Relaxed structures from a DFT study of a vacancy of O at the head-to-tail 90° domain wall on (101) in tetragonal PbTiO3

They can include metastable forms and reference structures, such as a clean host or a free molecule. Learned potentials proposed many of the starting structures, and made any amorphous part.

The defect with the wall at one place (O155Pb52Ti52, charge +2), relaxed in r2SCAN+rVV10:
259
Lattice="5.7218 7.7498 0 -5.7218 7.7498 0 3.3436 -0.0001 37.0891" pbc="T T T"
O -4.201 5.813 0.432
O 1.521 5.813 0.432
O -4.201 9.688 0.431
O 1.521 9.688 0.431
O -1.333 1.938 0.49
O -1.333 5.813 0.49
O -1.333 9.688 0.49
O -1.333 13.563 0.491
O 0.12 3.876 1.859
O 0.12 7.751 1.859
O 5.842 7.751 1.858
O 0.121 11.626 1.858
Ti -0.072 1.938 2.103
Ti -0.072 5.813 2.104
Ti -0.072 9.688 2.103
Ti -0.072 13.563 2.103
Pb 2.69 3.876 2.224
Pb -3.031 7.751 2.223
Pb 2.689 7.75 2.224
Pb 2.69 11.625 2.223
O 1.47 1.939 3.292
O -1.389 5.813 3.307
O 1.468 5.813 3.294
O 4.334 5.813 3.308
O -1.388 9.689 3.307
O 1.47 9.688 3.292
O 4.334 9.688 3.307
O 1.47 13.563 3.292
O 2.792 3.876 4.712
O -2.928 7.751 4.711
O 2.792 7.75 4.712
O 2.794 11.625 4.711
Ti -3.186 5.813 4.957
Ti 2.533 5.813 4.962
Ti -3.19 9.688 4.959
Ti 2.532 9.688 4.959
Pb -0.448 3.874 5.051
Pb 5.274 7.748 5.051
Pb -0.448 7.752 5.051
Pb -0.448 11.628 5.051
O -1.617 5.813 6.145
O 4.102 5.813 6.149
O -1.621 9.689 6.147
O 4.101 9.688 6.147
O 1.234 1.937 6.155
O 1.236 5.813 6.162
O 1.234 9.689 6.155
O 1.239 13.563 6.157
O -0.303 3.874 7.576
O 5.419 7.75 7.574
O -0.303 7.752 7.576
O -0.303 11.627 7.574
Ti -0.576 1.935 7.802
Ti -0.569 5.813 7.802
Ti -0.576 9.692 7.802
Ti -0.572 13.563 7.812
Pb 2.163 3.883 7.904
Pb -3.561 7.745 7.897
Pb 2.163 7.743 7.904
Pb 2.161 11.631 7.897
O 1.008 1.939 8.999
O -1.868 5.813 9.002
O 1.008 5.813 9.01
O 3.852 5.813 9.014
O -1.869 9.692 9.01
O 1.008 9.687 8.999
O 3.853 9.685 9.01
O 1.01 13.563 9.003
O 2.323 3.88 10.43
O 2.323 7.747 10.43
O -3.385 7.752 10.424
O 2.337 11.625 10.424
Ti 2.073 1.942 10.635
Ti 2.073 9.684 10.635
Pb -0.918 3.863 10.704
Ti 2.072 5.813 10.671
Pb 4.797 7.736 10.749
Pb -0.918 7.763 10.705
Pb -0.925 11.64 10.749
Ti 2.092 13.563 10.652
O -2.044 5.813 11.815
O 3.648 5.813 11.846
O -2.068 9.685 11.844
O 3.654 9.691 11.844
O 0.785 1.911 11.861
O 0.751 5.813 11.88
O 0.785 9.715 11.861
O 0.795 13.563 11.878
O -0.715 3.88 13.23
O -0.715 7.746 13.23
O 4.984 7.757 13.262
O -0.738 11.619 13.262
Ti -0.793 5.813 13.394
Ti 4.801 5.813 13.531
Pb -3.984 7.809 13.484
Ti -0.951 9.653 13.48
Ti 4.771 9.722 13.48
Pb 1.738 11.566 13.484
Pb 1.861 3.849 13.602
Pb 1.861 7.777 13.602
O 0.618 5.813 14.648
O 0.606 1.942 14.661
O -2.225 5.813 14.67
O 3.438 5.813 14.701
O -2.283 9.657 14.7
O 0.606 9.684 14.661
O 3.439 9.719 14.7
O 0.587 13.563 14.717
Ti 2.275 13.563 16.004
O 1.993 3.88 16.062
O -3.857 7.698 16.146
O 1.993 7.746 16.062
O 1.864 11.678 16.146
Ti 1.966 1.861 16.316
Ti 2.043 5.813 16.335
Ti 1.966 9.765 16.316
Pb 4.716 7.876 16.365
Pb -1.005 11.499 16.365
Pb -0.721 3.866 16.455
Pb -0.721 7.759 16.455
O 0.514 1.985 17.483
O -2.402 5.813 17.493
O 0.551 5.813 17.496
O 3.509 5.813 17.474
O 0.514 9.641 17.483
O -2.321 9.697 17.466
O 3.401 9.679 17.466
O 4.912 7.71 18.786
O -0.81 11.666 18.786
O -0.871 3.872 18.884
O -0.871 7.754 18.884
Ti -0.722 5.813 19.179
Ti 4.791 5.813 19.226
Ti -0.75 9.715 19.155
Ti 4.972 9.66 19.155
Pb 2.09 3.785 19.322
Pb -3.513 7.697 19.278
Pb 2.09 7.84 19.322
Pb 2.209 11.678 19.278
O 0.634 13.563 20.137
O 0.616 1.946 20.307
O -2.245 5.813 20.333
O 0.611 5.813 20.345
O 3.475 9.64 20.318
O -2.247 9.736 20.318
O 0.616 9.68 20.307
O 3.457 5.813 20.407
O 2.102 3.875 21.748
O -3.583 7.75 21.719
O 2.102 7.751 21.748
O 2.139 11.625 21.719
Ti 2.348 1.933 22.039
Ti 2.348 9.693 22.039
Ti 2.363 13.563 22.037
Ti 2.307 5.813 22.088
Pb -0.422 3.862 22.188
Pb -0.422 7.763 22.188
Pb 5.321 7.756 22.184
Pb -0.401 11.62 22.184
O 0.802 1.923 23.19
O -2.059 5.813 23.212
O 0.781 5.813 23.215
O 3.644 5.813 23.231
O -2.05 9.689 23.197
O 0.802 9.702 23.19
O 3.671 9.687 23.197
O 0.792 13.563 23.158
O -0.494 3.871 24.626
O 5.224 7.748 24.609
O -0.494 7.754 24.626
O -0.497 11.627 24.609
Ti -0.264 5.813 24.934
Ti 5.455 5.813 24.91
Ti -0.259 9.688 24.921
Ti 5.463 9.688 24.921
Pb 2.711 3.875 25.06
Pb -3.017 7.752 25.063
Pb 2.711 7.751 25.06
Pb 2.705 11.624 25.063
O 1.063 1.932 26.078
O -1.81 5.813 26.082
O 1.062 5.813 26.087
O 3.92 5.813 26.082
O -1.805 9.693 26.078
O 1.063 9.694 26.078
O 3.917 9.683 26.078
O 1.063 13.563 26.059
O 2.618 3.875 27.507
O -3.102 7.75 27.503
O 2.618 7.751 27.507
O 2.62 11.626 27.503
Ti 2.864 1.938 27.795
Ti 2.864 5.813 27.795
Ti 2.864 9.687 27.795
Ti 2.864 13.563 27.798
Pb 0.115 3.875 27.928
Pb 0.115 7.751 27.928
Pb 5.834 7.75 27.925
Pb 0.113 11.626 27.925
O 1.308 1.937 28.953
O -1.542 5.813 28.963
O 1.308 5.813 28.956
O 4.179 5.813 28.962
O -1.541 9.688 28.96
O 1.308 9.689 28.953
O 4.18 9.688 28.96
O 1.306 13.563 28.95
O 0.011 3.875 30.382
O 0.011 7.751 30.382
O 5.732 7.75 30.38
O 0.01 11.626 30.38
Ti 0.259 5.813 30.663
Ti 5.979 5.813 30.662
Ti 0.258 9.688 30.662
Ti 5.98 9.687 30.662
Pb 3.234 3.876 30.786
Pb -2.487 7.751 30.787
Pb 3.234 7.75 30.786
Pb 3.235 11.625 30.787
O 1.573 1.937 31.832
O -1.301 5.813 31.828
O 1.573 5.813 31.833
O 4.42 5.813 31.828
O -1.301 9.689 31.828
O 1.573 9.689 31.832
O 4.42 9.687 31.828
O 1.573 13.563 31.83
O 3.115 3.876 33.254
O -2.606 7.751 33.254
O 3.115 7.751 33.254
O 3.115 11.625 33.254
Ti 3.356 1.938 33.525
Ti 3.356 5.813 33.525
Ti 3.356 9.688 33.525
Ti 3.357 13.563 33.525
Pb 0.62 3.875 33.636
Pb 0.62 7.751 33.636
Pb 6.342 7.75 33.636
Pb 0.62 11.626 33.636
O 1.796 1.938 34.69
O -1.051 5.813 34.708
O 1.796 5.813 34.691
O 4.67 5.813 34.707
O -1.051 9.688 34.707
O 1.796 9.688 34.69
O 4.67 9.688 34.707
O 1.796 13.563 34.69
O 0.471 3.876 36.103
O 0.471 7.751 36.103
O 6.193 7.75 36.103
O 0.471 11.626 36.103
Ti 0.655 5.813 36.38
Ti 6.377 5.813 36.38
Ti 0.655 9.688 36.38
Ti 6.377 9.688 36.38
Pb 3.637 3.876 36.459
Pb -2.084 7.751 36.458
Pb 3.637 7.75 36.459
Pb 3.638 11.625 36.458

The defect with the wall at one place (O155Pb52Ti52, charge +2), relaxed in r2SCAN+rVV10:
259
Lattice="5.7218 7.7498 0 -5.7218 7.7498 0 3.1135 -0.0001 37.0891" pbc="T T T"
O 1.301 1.938 0.428
O 1.302 5.813 0.429
O 1.301 9.688 0.428
O 1.301 13.563 0.429
O -1.554 5.813 0.488
O 4.168 5.813 0.487
O -1.554 9.688 0.488
O 4.168 9.688 0.488
O -0.101 3.876 1.856
O -0.101 7.75 1.856
O 5.622 7.75 1.855
O -0.1 11.625 1.855
Ti -0.293 1.938 2.1
Ti -0.294 5.813 2.101
Ti -0.293 9.688 2.1
Ti -0.293 13.563 2.099
Pb 2.469 3.876 2.22
Pb 2.469 7.75 2.22
Pb -3.252 7.751 2.219
Pb 2.47 11.625 2.219
O 1.248 1.938 3.288
O -1.61 5.813 3.304
O 1.247 5.813 3.291
O 4.113 5.813 3.304
O -1.609 9.688 3.304
O 1.248 9.688 3.288
O 4.113 9.687 3.304
O 1.248 13.563 3.289
O 2.57 3.876 4.709
O 2.57 7.75 4.709
O -3.151 7.751 4.708
O 2.571 11.625 4.708
Pb -0.671 3.875 5.048
Ti -3.41 5.813 4.954
Ti 2.31 5.813 4.957
Pb 5.051 7.748 5.046
Pb -0.671 7.751 5.048
Ti -3.413 9.688 4.955
Ti 2.308 9.687 4.955
Pb -0.671 11.627 5.046
O -1.842 5.813 6.144
O 3.879 5.813 6.144
O -1.844 9.688 6.144
O 3.878 9.688 6.143
O 1.01 1.938 6.152
O 1.014 5.813 6.159
O 1.01 9.688 6.152
O 1.014 13.563 6.152
O -0.528 3.875 7.574
O 5.196 7.75 7.57
O -0.528 7.751 7.574
O -0.526 11.626 7.57
Ti -0.796 5.813 7.802
Ti 4.925 5.813 7.804
Ti -0.801 9.691 7.798
Ti 4.921 9.684 7.798
Pb 1.938 3.885 7.902
Pb -3.785 7.748 7.892
Pb 1.938 7.741 7.901
Pb 1.937 11.628 7.892
O 0.783 1.938 8.994
O -2.092 5.813 9.004
O 0.781 5.813 9.009
O 3.629 5.813 9.007
O -2.093 9.691 9.007
O 0.783 9.687 8.994
O 3.628 9.685 9.007
O 0.786 13.563 8.997
O 2.094 3.88 10.428
O 2.094 7.746 10.428
O -3.611 7.751 10.421
O 2.111 11.625 10.421
Ti 1.84 1.942 10.631
Ti 1.84 9.684 10.631
Ti 1.855 13.563 10.643
Pb -1.149 3.859 10.706
Ti 1.833 5.813 10.672
Pb 4.564 7.734 10.743
Pb -1.149 7.767 10.706
Pb -1.158 11.642 10.743
O -2.275 5.813 11.828
O 3.418 5.813 11.84
O -2.299 9.68 11.839
O 3.423 9.695 11.839
O 0.554 1.916 11.856
O 0.518 5.813 11.884
O 0.554 9.71 11.855
O 0.562 13.563 11.863
O -0.954 3.884 13.239
O -0.954 7.742 13.239
O 4.748 7.76 13.259
O -0.974 11.615 13.259
Ti -1.073 5.813 13.396
Ti 4.541 5.813 13.524
Pb -4.242 7.817 13.486
Ti -1.212 9.661 13.479
Ti 4.51 9.714 13.479
Pb 1.479 11.558 13.486
Pb 1.584 3.856 13.606
Pb 1.584 7.77 13.606
O 0.364 1.951 14.668
O -2.487 5.813 14.678
O 0.377 5.813 14.666
O 3.197 5.813 14.693
O -2.526 9.659 14.693
O 0.364 9.675 14.668
O 3.196 9.717 14.693
O 0.347 13.563 14.706
Ti 1.968 13.563 15.983
O 1.736 3.878 16.073
O -4.109 7.705 16.132
O 1.736 7.748 16.073
O 1.612 11.671 16.133
Ti 1.59 1.865 16.325
Ti 1.627 5.813 16.337
Ti 1.59 9.76 16.325
Pb 4.284 7.824 16.376
Pb -1.438 11.552 16.376
Pb -1.173 3.811 16.476
Pb -1.174 7.815 16.476
O 0.201 1.984 17.507
O -2.712 5.813 17.494
O 0.221 5.813 17.512
O 3.173 5.813 17.479
O 0.2 9.642 17.507
O -2.627 9.686 17.461
O 3.095 9.691 17.46
O 4.518 7.72 18.816
O -1.204 11.656 18.816
O -1.244 3.871 18.887
O -1.244 7.755 18.887
Ti -1.148 5.813 19.178
Ti 4.37 5.813 19.225
Ti 4.547 9.649 19.166
Ti -1.174 9.727 19.166
Pb 1.642 3.794 19.323
Pb -3.952 7.705 19.294
Pb 1.642 7.832 19.323
Pb 1.77 11.671 19.294
O 5.957 5.813 20.125
O 3.065 1.974 20.326
O 0.204 5.813 20.344
O 0.209 9.683 20.318
O 3.065 9.653 20.325
O 5.931 9.693 20.318
O 3.072 13.563 20.338
O 3.045 5.813 20.414
O 7.435 7.748 21.718
O 1.713 11.629 21.718
O 1.68 3.874 21.752
O 1.68 7.753 21.751
Ti 1.92 1.936 22.04
Ti 1.92 9.691 22.04
Ti 1.938 13.563 22.039
Ti 1.884 5.813 22.086
Pb -0.845 3.863 22.186
Pb -0.845 7.764 22.186
Pb 4.896 7.757 22.184
Pb -0.826 11.62 22.184
O 3.244 1.939 23.199
O 0.354 5.813 23.214
O 3.217 5.813 23.235
O 6.088 5.813 23.159
O 0.376 9.705 23.193
O 3.244 9.688 23.199
O 6.098 9.671 23.193
O 3.236 13.563 23.216
O 4.793 3.878 24.611
O 4.793 7.748 24.611
O -0.923 7.755 24.625
O 4.799 11.621 24.625
Ti -0.695 5.813 24.932
Ti 5.023 5.813 24.91
Ti -0.691 9.688 24.922
Ti 5.031 9.689 24.922
Pb 2.28 3.876 25.059
Pb -3.447 7.752 25.062
Pb 2.28 7.751 25.059
Pb 2.275 11.624 25.062
O 3.484 1.943 26.079
O 0.63 5.813 26.086
O 3.488 5.813 26.083
O 6.353 5.813 26.06
O 0.631 9.694 26.079
O 3.484 9.683 26.079
O 6.353 9.682 26.079
O 3.481 13.563 26.082
O 2.183 3.876 27.507
O 2.183 7.751 27.507
O 7.906 7.75 27.503
O 2.185 11.626 27.503
Ti 2.428 1.939 27.794
Ti 2.427 5.813 27.795
Ti 2.428 9.688 27.794
Ti 2.428 13.563 27.796
Pb -0.321 3.875 27.927
Pb -0.321 7.751 27.927
Pb 5.398 7.75 27.924
Pb -0.323 11.626 27.924
O 6.591 5.813 28.95
O 3.743 1.938 28.96
O 0.871 5.813 28.955
O 3.742 5.813 28.962
O 0.871 9.69 28.953
O 3.743 9.688 28.96
O 6.593 9.687 28.953
O 3.743 13.563 28.962
O 5.292 3.876 30.379
O -0.429 7.751 30.381
O 5.292 7.75 30.379
O 5.293 11.625 30.381
Ti -0.183 5.813 30.661
Ti 5.537 5.813 30.66
Ti -0.183 9.688 30.66
Ti 5.539 9.688 30.66
Pb 2.793 3.876 30.784
Pb -2.928 7.751 30.785
Pb 2.793 7.75 30.784
Pb 2.794 11.625 30.785
O 3.978 1.939 31.826
O 1.131 5.813 31.832
O 3.979 5.813 31.827
O 6.853 5.813 31.829
O 1.131 9.689 31.831
O 3.978 9.688 31.826
O 6.853 9.687 31.831
O 3.979 13.563 31.827
O 2.67 3.876 33.252
O 2.67 7.75 33.252
O 8.392 7.75 33.251
O 2.671 11.625 33.252
Ti 2.91 1.938 33.522
Ti 2.91 5.813 33.522
Ti 2.91 9.688 33.522
Ti 2.911 13.563 33.522
Pb 0.175 3.875 33.633
Pb 0.175 7.75 33.633
Pb 5.897 7.75 33.633
Pb 0.175 11.625 33.633
O 4.224 1.938 34.705
O 1.349 5.813 34.688
O 4.223 5.813 34.706
O 7.071 5.813 34.688
O 1.349 9.688 34.688
O 4.224 9.688 34.705
O 7.071 9.688 34.688
O 4.224 13.563 34.706
O 5.744 3.876 36.1
O 0.022 7.75 36.1
O 5.744 7.75 36.1
O 5.744 11.625 36.1
Ti 0.205 5.813 36.377
Ti 5.927 5.813 36.376
Ti 0.205 9.688 36.376
Ti 5.927 9.688 36.376
Pb 3.189 3.876 36.455
Pb 3.189 7.75 36.455
Pb -2.533 7.75 36.455
Pb 3.189 11.625 36.455

The defect with the wall at one place (O155Pb52Ti52, charge +2), relaxed in r2SCAN+rVV10 with forces of up to 0.11 eV/Å left:
259
Lattice="5.7218 7.7498 0 -5.7218 7.7498 0 2.8701 -0.0001 37.0891" pbc="T T T"
O 1.299 1.939 0.425
O 1.299 5.813 0.426
O 1.299 9.688 0.425
O 1.299 13.563 0.426
O -1.557 5.813 0.486
O 4.165 5.813 0.485
O -1.557 9.688 0.485
O 4.165 9.688 0.485
O -0.104 3.876 1.853
O -0.104 7.75 1.853
O 5.618 7.751 1.852
O -0.103 11.625 1.852
Ti -0.295 1.938 2.095
Ti -0.295 5.813 2.096
Ti -0.295 9.688 2.095
Ti -0.294 13.563 2.095
Pb 2.469 3.876 2.215
Pb -3.252 7.751 2.215
Pb 2.469 7.75 2.215
Pb 2.469 11.625 2.215
O 1.246 1.938 3.285
O -1.613 5.813 3.301
O 1.244 5.813 3.287
O 4.11 5.813 3.3
O -1.612 9.688 3.3
O 1.245 9.688 3.285
O 4.11 9.688 3.3
O 1.245 13.563 3.285
O 2.567 3.876 4.705
O 2.567 7.75 4.705
O -3.154 7.751 4.705
O 2.568 11.625 4.705
Ti -3.413 5.813 4.949
Pb -0.674 3.875 5.043
Ti 2.306 5.813 4.952
Pb 5.048 7.749 5.039
Pb -0.674 7.751 5.043
Ti -3.417 9.689 4.95
Ti 2.305 9.687 4.95
Pb -0.674 11.626 5.039
O 1.007 1.938 6.148
O -1.846 5.813 6.141
O 3.875 5.813 6.139
O -1.847 9.688 6.139
O 1.007 9.688 6.148
O 3.875 9.688 6.139
O 1.01 13.563 6.148
O 1.011 5.813 6.155
O -0.532 3.875 7.571
O 5.193 7.75 7.565
O -0.532 7.751 7.571
O -0.529 11.626 7.565
Ti -0.806 1.934 7.792
Ti -0.802 5.813 7.799
Ti -0.806 9.691 7.792
Ti -0.802 13.563 7.795
Pb 1.933 3.886 7.896
Pb -3.789 7.75 7.886
Pb 1.933 7.739 7.896
Pb 1.933 11.626 7.886
O 0.779 1.938 8.989
O -2.096 5.813 9.003
O 0.776 5.813 9.005
O 3.626 5.813 9
O -2.097 9.691 9.002
O 0.779 9.688 8.989
O 3.625 9.685 9.002
O 0.781 13.563 8.992
O 2.089 3.88 10.424
O 2.089 7.745 10.424
O -3.615 7.75 10.417
O 2.107 11.625 10.417
Ti 1.832 1.943 10.626
Ti 1.832 9.683 10.626
Ti 1.843 13.563 10.633
Pb -1.156 3.855 10.703
Ti 1.82 5.813 10.67
Pb 4.555 7.732 10.737
Pb -1.156 7.771 10.703
Pb -1.167 11.644 10.737
O -2.283 5.813 11.831
O 3.411 5.813 11.835
O -2.307 9.68 11.834
O 3.415 9.696 11.834
O 0.548 1.919 11.85
O 0.51 5.813 11.883
O 0.548 9.707 11.85
O 0.555 13.563 11.854
O -0.968 3.886 13.242
O -0.968 7.74 13.242
O 4.739 7.76 13.254
O -0.983 11.616 13.254
Ti -1.119 5.813 13.394
Ti 4.517 5.813 13.517
Pb -4.264 7.825 13.483
Ti -1.237 9.667 13.477
Ti 4.485 9.709 13.477
Pb 1.458 11.551 13.483
Pb 1.549 3.863 13.607
Pb 1.549 7.763 13.607
O 0.347 1.95 14.668
O -2.519 5.813 14.679
O 0.356 5.813 14.669
O 3.184 5.813 14.684
O -2.54 9.668 14.688
O 0.347 9.676 14.668
O 3.182 9.708 14.688
O 0.333 13.563 14.704
Ti 1.91 13.563 15.969
O 1.699 3.876 16.082
O -4.125 7.71 16.126
O 1.699 7.75 16.082
O 1.597 11.666 16.126
Ti 1.495 1.877 16.33
Ti 1.509 5.813 16.337
Ti 1.495 9.749 16.33
Pb 4.18 7.803 16.393
Pb -1.542 11.573 16.393
Pb -1.317 3.789 16.49
Pb -1.317 7.837 16.49
O 0.138 1.975 17.512
O -2.76 5.813 17.497
O 0.151 5.813 17.517
O 3.095 5.813 17.491
O -2.684 9.685 17.471
O 0.138 9.651 17.512
O 3.038 9.69 17.471
O 4.395 7.723 18.846
O -1.327 11.653 18.846
O -1.351 3.868 18.895
O -1.351 7.758 18.895
Ti -1.376 5.813 19.187
Ti 4.183 5.813 19.234
Ti 4.332 9.645 19.183
Ti -1.39 9.731 19.183
Pb 1.376 3.823 19.321
Pb 1.376 7.803 19.321
Pb 1.496 11.646 19.317
Pb 1.496 15.48 19.317
O 5.797 5.813 20.137
O 2.893 1.963 20.345
O 0.031 5.813 20.338
O 0.046 9.692 20.321
O 2.893 9.663 20.345
O 5.767 9.685 20.321
O 2.866 5.813 20.427
O 2.9 13.563 20.353
O 7.226 7.747 21.719
O 1.505 11.629 21.719
O 1.475 3.873 21.761
O 1.475 7.753 21.761
Ti 1.707 1.942 22.044
Ti 1.707 9.684 22.044
Ti 1.724 13.563 22.041
Ti 1.679 5.813 22.084
Pb -1.054 3.866 22.188
Pb -1.054 7.76 22.188
Pb 4.684 7.76 22.192
Pb -1.037 11.616 22.192
O 3.029 1.94 23.207
O 0.142 5.813 23.215
O 3.004 5.813 23.243
O 5.878 5.813 23.165
O 0.164 9.707 23.198
O 3.029 9.686 23.207
O 5.886 9.67 23.199
O 3.022 13.563 23.22
O 4.576 3.878 24.616
O 4.576 7.748 24.616
O -1.141 7.755 24.627
O 4.581 11.622 24.627
Ti -0.913 5.813 24.932
Ti 4.805 5.813 24.914
Ti -0.91 9.687 24.925
Ti 4.812 9.689 24.925
Pb 2.063 3.876 25.06
Pb -3.663 7.753 25.061
Pb 2.063 7.75 25.06
Pb 2.058 11.623 25.061
O 3.265 1.942 26.082
O 0.411 5.813 26.088
O 3.269 5.813 26.087
O 6.134 5.813 26.065
O 0.411 9.693 26.084
O 3.265 9.684 26.082
O 6.133 9.683 26.084
O 3.262 13.563 26.084
O 1.958 3.876 27.509
O 1.958 7.751 27.509
O 7.68 7.75 27.504
O 1.959 11.626 27.504
Ti 2.2 1.939 27.794
Ti 2.2 5.813 27.795
Ti 2.2 9.687 27.794
Ti 2.2 13.563 27.795
Pb -0.549 3.876 27.926
Pb -0.549 7.751 27.926
Pb 5.171 7.75 27.923
Pb -0.551 11.626 27.923
O 3.514 1.938 28.962
O 0.642 5.813 28.956
O 3.513 5.813 28.965
O 6.362 5.813 28.951
O 0.642 9.69 28.954
O 3.514 9.688 28.962
O 6.364 9.687 28.954
O 3.514 13.563 28.963
O 5.058 3.876 30.379
O -0.663 7.751 30.381
O 5.058 7.75 30.379
O 5.059 11.625 30.381
Ti -0.419 5.813 30.659
Ti 5.301 5.813 30.658
Ti -0.419 9.688 30.659
Ti 5.303 9.688 30.659
Pb 2.558 3.876 30.781
Pb -3.164 7.751 30.782
Pb 2.558 7.75 30.781
Pb 2.558 11.625 30.782
O 3.742 1.939 31.826
O 0.895 5.813 31.832
O 3.742 5.813 31.826
O 6.616 5.813 31.829
O 0.894 9.689 31.831
O 3.742 9.688 31.826
O 6.616 9.687 31.831
O 3.742 13.563 31.826
O 8.151 7.751 33.25
O 2.429 11.626 33.25
O 2.429 3.876 33.25
O 2.429 7.751 33.25
Ti 2.669 1.938 33.519
Ti 2.668 5.813 33.519
Ti 2.669 9.688 33.519
Ti 2.669 13.563 33.519
Pb -0.066 3.875 33.629
Pb -0.066 7.751 33.629
Pb 5.656 7.75 33.629
Pb -0.066 11.626 33.629
O 3.981 1.938 34.704
O 1.106 5.813 34.686
O 3.98 5.813 34.704
O 6.828 5.813 34.685
O 1.106 9.688 34.686
O 3.981 9.688 34.704
O 6.828 9.688 34.686
O 3.981 13.563 34.704
O 5.498 3.876 36.097
O -0.223 7.751 36.097
O 5.498 7.75 36.097
O 5.498 11.625 36.097
Ti -0.039 5.813 36.373
Ti 5.683 5.813 36.372
Pb -2.776 7.751 36.45
Ti -0.039 9.688 36.372
Ti 5.683 9.688 36.372
Pb 2.946 11.625 36.45
Pb 2.946 3.876 36.45
Pb 2.946 7.75 36.45
